Relaxed surfaces of La2PdRh3Ge4 (P-4m2)

Miller indices refer to the conventional cell with roughly a = 4.2 Å, c = 10.4 Å. A slab's termination, or an adsorbate's site, needn't be the most stable one. Unless it was free, the lattice is the bulk crystal's, which may come from another functional.

A (001) slab (4 Ge, 2 La, 1 Pd and 3 Rh atoms), relaxed in r2SCAN with the first 5 atoms held:
10
Lattice="4.2283 0 0 0 4.2283 0 0 0 24.8475" pbc="T T F"
Rh 0 0 10.439
Rh 2.114 2.114 10.439
Ge 0 2.114 11.725
La 2.114 0 13.058
Ge 0 2.114 14.395
La 0 2.114 8.127
Ge 2.114 0 9.056
Pd 0 0 15.719
Rh 2.114 2.114 15.706
Ge 2.114 0 16.946

A (001) slab (4 Ge, 2 La, 1 Pd and 3 Rh atoms), relaxed in r2SCAN with the first 5 atoms held:
10
Lattice="4.2283 0 0 0 4.2283 0 0 0 24.8526" pbc="T T F"
Ge 0 2.114 10.393
La 2.114 0 11.725
Ge 0 2.114 13.063
Pd 0 0 14.379
Rh 2.114 2.114 14.379
Ge 2.114 0 7.963
Rh 0 0 9.165
Rh 2.114 2.114 9.173
Ge 2.114 0 15.796
La 0 2.114 16.743

A (103) slab (16 Ge, 8 La, 4 Pd and 12 Rh atoms), relaxed in r2SCAN with the first 20 atoms held:
40
Lattice="4.2283 0 0 0 16.4955 0 0 0 25.1005" pbc="T T F"
Rh 0 0.119 10.523
Rh 2.114 8.367 10.523
Ge 2.114 5.9 10.862
Ge 0 14.166 10.885
La 0 3.419 11.185
La 2.114 11.689 11.212
Ge 2.114 0.941 11.512
Ge 0 9.208 11.535
Pd 0 6.741 11.874
Rh 2.114 14.989 11.874
Rh 2.114 5.115 13.226
Rh 0 13.363 13.226
Ge 2.114 2.648 13.565
Ge 0 10.915 13.588
La 0 0.167 13.888
La 2.114 8.437 13.915
Ge 0 5.957 14.238
Ge 2.114 14.185 14.215
Pd 0 3.49 14.577
Rh 2.114 11.737 14.577
Ge 0 0.976 8.209
Ge 2.114 9.132 8.152
Rh 0 3.379 8.298
Rh 2.114 11.565 8.421
Ge 0 12.719 8.524
Ge 2.114 4.333 8.641
La 0 6.816 8.571
La 2.114 15.085 8.583
Rh 2.114 1.74 9.22
Pd 0 9.933 9.193
Rh 2.114 1.916 15.923
Rh 0 10.114 15.885
Ge 0 7.508 16.444
La 2.114 5.003 16.523
La 0 13.235 16.55
Ge 2.114 15.611 16.482
Pd 0 0.258 16.808
Rh 2.114 8.464 16.793
Ge 2.114 10.867 16.896
Ge 0 2.695 16.968

A (104) slab (20 Ge, 10 La, 5 Pd and 15 Rh atoms), relaxed in r2SCAN with the first 15 atoms held:
50
Lattice="4.2283 0 0 0 19.9312 0 0 0 26.8253" pbc="T T F"
Rh 2.114 0.197 12.294
Rh 2.114 10.163 12.294
Ge 2.114 12.637 12.267
La 0 15.136 12.279
Ge 2.114 17.638 12.296
Ge 0 0.893 13.411
La 2.114 3.395 13.427
Ge 0 5.894 13.44
Rh 0 8.369 13.413
Pd 0 18.334 13.413
Rh 2.114 6.575 14.531
Ge 2.114 9.049 14.504
La 0 11.548 14.516
Ge 2.114 14.05 14.533
Rh 2.114 16.54 14.531
Ge 2.114 4.842 8.034
Rh 2.114 7.243 8.319
Ge 0 8.32 8.578
Pd 0 5.528 9.039
Ge 0 13.068 9.03
La 2.114 10.687 9.052
Rh 0 15.448 9.418
Ge 2.114 16.364 9.861
Ge 2.114 1.233 10.012
Rh 2.114 13.709 10.107
La 0 18.802 10.139
Rh 2.114 3.71 10.152
La 2.114 7.046 11.117
Pd 0 1.936 11.155
Ge 0 4.427 11.227
Ge 0 9.473 11.183
Rh 0 11.926 11.239
Ge 0 2.349 15.616
Pd 0 14.752 15.622
Rh 0 4.839 15.657
Ge 0 17.236 15.699
La 2.114 19.689 15.741
Rh 2.114 3.044 16.685
La 0 7.912 16.675
Ge 2.114 5.535 16.829
Rh 2.114 13.021 16.769
Ge 2.114 10.232 16.944
Pd 0 11.287 17.45
Rh 0 1.25 17.819
La 2.114 15.99 17.81
Ge 0 13.68 17.905
Ge 0 18.439 18.118
Rh 2.114 19.42 18.53
La 0 4.089 18.671
Ge 2.114 1.856 18.929

A (102) slab (16 Ge, 8 La, 4 Pd and 12 Rh atoms), relaxed in r2SCAN with the first 12 atoms held:
40
Lattice="4.2283 0 0 0 13.517 0 0 0 28.7947" pbc="T T F"
Ge 2.114 4.554 12.749
Ge 0 7.931 12.747
La 0 2.188 13.562
Pd 0 5.581 13.573
Rh 0 12.34 13.573
Ge 0 10.013 14.417
Ge 2.114 13.343 14.378
Rh 2.114 4.258 15.222
La 2.114 7.651 15.233
Rh 2.114 11.017 15.222
Ge 2.114 1.909 16.048
Ge 0 5.285 16.045
Ge 0 2.182 7.899
La 2.114 13.335 8.677
Rh 2.114 2.738 8.882
Rh 2.114 9.65 9.119
Ge 0 10.807 9.083
Ge 2.114 7.231 9.495
La 0 4.786 9.929
Pd 0 8.191 10.305
Rh 0 1.503 10.434
Ge 0 12.656 11.09
Ge 2.114 2.447 11.236
La 2.114 10.341 11.815
Rh 2.114 6.884 11.944
Rh 2.114 0.1 11.955
Pd 0 2.956 16.875
Rh 0 9.77 16.852
La 0 13.021 16.894
Ge 0 7.413 17.552
Ge 2.114 10.738 17.703
Rh 2.114 8.36 18.35
Rh 2.114 1.633 18.502
La 2.114 5.039 18.859
Ge 0 2.593 19.341
Ge 2.114 12.56 19.587
Pd 0 0.191 19.775
Rh 0 7.101 19.901
La 0 10.013 20.135
Ge 2.114 7.654 20.882
